Relaxed structures: Hf2Ru6C

One point defect at a time was put into Hf2Ru6C: Ru vacancy; Hf vacancy; Ru-on-Hf antisite. The perfect cell has 36 atoms. Its lattice was held, and the atoms relaxed.

A neutral Ru vacancy in Hf2Ru6C (Fm-3m), 36-atom cell, relaxed in r2SCAN:
{"group": "P4mm", "cell": {"a": 7.965, "c": 7.965}, "sites": [["C", "1a", 0, 0, 0.9988], ["C", "1b", 0.5, 0.5, 0.9959], ["C", "2c", 0, 0.5, 0.4974], ["Hf", "4d", 0.2498, 0.2498, 0.7511], ["Hf", "4d", 0.2507, 0.2507, 0.2505], ["Ru", "1a", 0, 0, 0.2553], ["Ru", "1a", 0, 0, 0.7431], ["Ru", "1b", 0.5, 0.5, 0.7454], ["Ru", "2c", 0, 0.5, 0.2416], ["Ru", "2c", 0, 0.5, 0.7549], ["Ru", "4e", 0, 0.2435, 0.4979], ["Ru", "4e", 0, 0.256, 0.0009], ["Ru", "4f", 0.246, 0.5, 0.0015], ["Ru", "4f", 0.2577, 0.5, 0.5022]]}

A neutral Ru vacancy in Hf2Ru6C (Fm-3m), 36-atom cell, relaxed in PBEsol:
{"group": "P4mm", "cell": {"a": 7.923, "c": 7.923}, "sites": [["C", "1a", 0, 0, 0.9993], ["C", "1b", 0.5, 0.5, 0.9976], ["C", "2c", 0, 0.5, 0.4977], ["Hf", "4d", 0.2497, 0.2497, 0.7508], ["Hf", "4d", 0.252, 0.252, 0.2506], ["Ru", "1a", 0, 0, 0.2557], ["Ru", "1a", 0, 0, 0.743], ["Ru", "1b", 0.5, 0.5, 0.7454], ["Ru", "2c", 0, 0.5, 0.2414], ["Ru", "2c", 0, 0.5, 0.7553], ["Ru", "4e", 0, 0.2431, 0.4974], ["Ru", "4e", 0, 0.2564, 0.0012], ["Ru", "4f", 0.2456, 0.5, 0.0007], ["Ru", "4f", 0.2576, 0.5, 0.5026]]}

A neutral Ru vacancy in Hf2Ru6C (Fm-3m), 36-atom cell, relaxed in r2SCAN+SOC:
{"group": "P4mm", "cell": {"a": 7.965, "c": 7.965}, "sites": [["C", "1a", 0, 0, 0.9988], ["C", "1b", 0.5, 0.5, 0.9964], ["C", "2c", 0, 0.5, 0.4975], ["Hf", "4d", 0.2498, 0.2498, 0.7511], ["Hf", "4d", 0.2508, 0.2508, 0.2504], ["Ru", "1a", 0, 0, 0.2553], ["Ru", "1a", 0, 0, 0.7431], ["Ru", "1b", 0.5, 0.5, 0.7456], ["Ru", "2c", 0, 0.5, 0.2416], ["Ru", "2c", 0, 0.5, 0.7549], ["Ru", "4e", 0, 0.2435, 0.4979], ["Ru", "4e", 0, 0.256, 0.0009], ["Ru", "4f", 0.246, 0.5, 0.0015], ["Ru", "4f", 0.2578, 0.5, 0.5021]]}

A neutral Hf vacancy in Hf2Ru6C (Fm-3m), 36-atom cell, relaxed in r2SCAN:
{"group": "P-43m", "cell": {"a": 7.965}, "sites": [["C", "4e", 0.2459, 0.2459, 0.7541], ["Hf", "1b", 0.5, 0.5, 0.5], ["Hf", "3c", 0, 0.5, 0.5], ["Hf", "3d", 0, 0, 0.5], ["Ru", "12i", 0.0115, 0.2442, 0.2442], ["Ru", "12i", 0.2503, 0.2503, 0.4956]]}

A neutral Hf vacancy in Hf2Ru6C (Fm-3m), 36-atom cell, relaxed in PBEsol:
{"group": "P-43m", "cell": {"a": 7.923}, "sites": [["C", "4e", 0.247, 0.247, 0.753], ["Hf", "1b", 0.5, 0.5, 0.5], ["Hf", "3c", 0, 0.5, 0.5], ["Hf", "3d", 0, 0, 0.5], ["Ru", "12i", 0.0107, 0.2434, 0.2434], ["Ru", "12i", 0.2502, 0.2502, 0.4952]]}

A neutral Hf vacancy in Hf2Ru6C (Fm-3m), 36-atom cell, relaxed in r2SCAN+SOC:
{"group": "P-43m", "cell": {"a": 7.965}, "sites": [["C", "4e", 0.246, 0.246, 0.754], ["Hf", "1b", 0.5, 0.5, 0.5], ["Hf", "3c", 0, 0.5, 0.5], ["Hf", "3d", 0, 0, 0.5], ["Ru", "12i", 0.0114, 0.2442, 0.2442], ["Ru", "12i", 0.2502, 0.2502, 0.4956]]}

A neutral Ru-on-Hf antisite in Hf2Ru6C (Fm-3m), 36-atom cell, relaxed in r2SCAN:
{"group": "P-43m", "cell": {"a": 7.965}, "sites": [["C", "4e", 0.2506, 0.2506, 0.7494], ["Hf", "1b", 0.5, 0.5, 0.5], ["Hf", "3c", 0, 0.5, 0.5], ["Hf", "3d", 0, 0, 0.5], ["Ru", "1a", 0, 0, 0], ["Ru", "12i", 0.007, 0.2428, 0.2428], ["Ru", "12i", 0.2487, 0.2487, 0.4941]]}

A neutral Ru-on-Hf antisite in Hf2Ru6C (Fm-3m), 36-atom cell, relaxed in PBEsol:
{"group": "P-43m", "cell": {"a": 7.923}, "sites": [["C", "4e", 0.2509, 0.2509, 0.7491], ["Hf", "1b", 0.5, 0.5, 0.5], ["Hf", "3c", 0, 0.5, 0.5], ["Hf", "3d", 0, 0, 0.5], ["Ru", "1a", 0, 0, 0], ["Ru", "12i", 0.0069, 0.2429, 0.2429], ["Ru", "12i", 0.2488, 0.2488, 0.4938]]}

A neutral Ru-on-Hf antisite in Hf2Ru6C (Fm-3m), 36-atom cell, relaxed in r2SCAN+SOC:
{"group": "P-43m", "cell": {"a": 7.965}, "sites": [["C", "4e", 0.2507, 0.2507, 0.7493], ["Hf", "1b", 0.5, 0.5, 0.5], ["Hf", "3c", 0, 0.5, 0.5], ["Hf", "3d", 0, 0, 0.5], ["Ru", "1a", 0, 0, 0], ["Ru", "12i", 0.007, 0.2428, 0.2428], ["Ru", "12i", 0.2487, 0.2487, 0.4941]]}
